Relaxed point defects in ZrN (Fm-3m)

Each is one defect in a periodic cell, named by the atoms that it adds and removes. Nearby atoms may have rearranged, and its site needn't be the most stable one. Unless it was free, the lattice is the bulk crystal's, which may come from another functional.

O in place of one N atom (N26OZr27), relaxed in r2SCAN:
54
Lattice="6.879 0 -6.879 -6.879 -6.879 0 0 6.879 -6.879" pbc="T T T"
N 0.018 0.018 -11.465
O 2.293 2.293 -11.465
N 4.568 4.568 -11.465
Zr 6.863 4.602 -11.465
Zr 4.602 6.863 -11.465
Zr -2.289 -2.289 -9.168
N 0.005 -2.298 -9.177
Zr 2.293 -2.277 -9.156
N -2.298 0.005 -9.177
Zr -0.004 -0.004 -9.168
N 2.293 0.018 -9.19
Zr -2.277 2.293 -9.156
N 0.018 2.293 -9.19
N 4.568 2.293 -9.19
Zr 6.863 2.293 -9.156
N 2.293 4.568 -9.19
Zr 2.293 6.863 -9.156
Zr 2.293 2.293 -9.09
N 0.018 -4.586 -6.861
N -2.298 -2.298 -6.874
Zr -0.004 -2.289 -6.883
N 2.293 -2.311 -6.861
N -4.586 0.018 -6.861
Zr -2.289 -0.004 -6.883
N 0.005 0.005 -6.874
Zr 2.293 -0.016 -6.895
N 4.581 0.005 -6.874
N -2.311 2.293 -6.861
Zr -0.016 2.293 -6.895
N 2.293 2.293 -6.873
Zr 4.602 2.293 -6.895
N 0.005 4.581 -6.874
Zr 2.293 4.602 -6.895
N -2.299 -4.586 -4.586
Zr -0.082 -4.586 -4.586
N -4.586 -2.299 -4.586
Zr -2.277 -2.277 -4.586
N 0.018 -2.311 -4.586
Zr 2.293 -2.211 -4.586
Zr -4.586 -0.082 -4.586
N -2.311 0.018 -4.586
Zr -0.016 -0.016 -4.586
N 2.293 0.006 -4.586
Zr -2.211 2.293 -4.586
N 0.006 2.293 -4.586
Zr 2.293 2.293 -4.586
N -4.586 -4.586 -2.299
N -2.298 -2.298 -2.298
Zr -0.004 -2.289 -2.289
Zr -2.289 -0.004 -2.289
N 0.005 0.005 -2.298
Zr -4.586 -4.586 -0.082
Zr -2.289 -2.289 -0.004
Zr -0.004 -0.004 -0.004
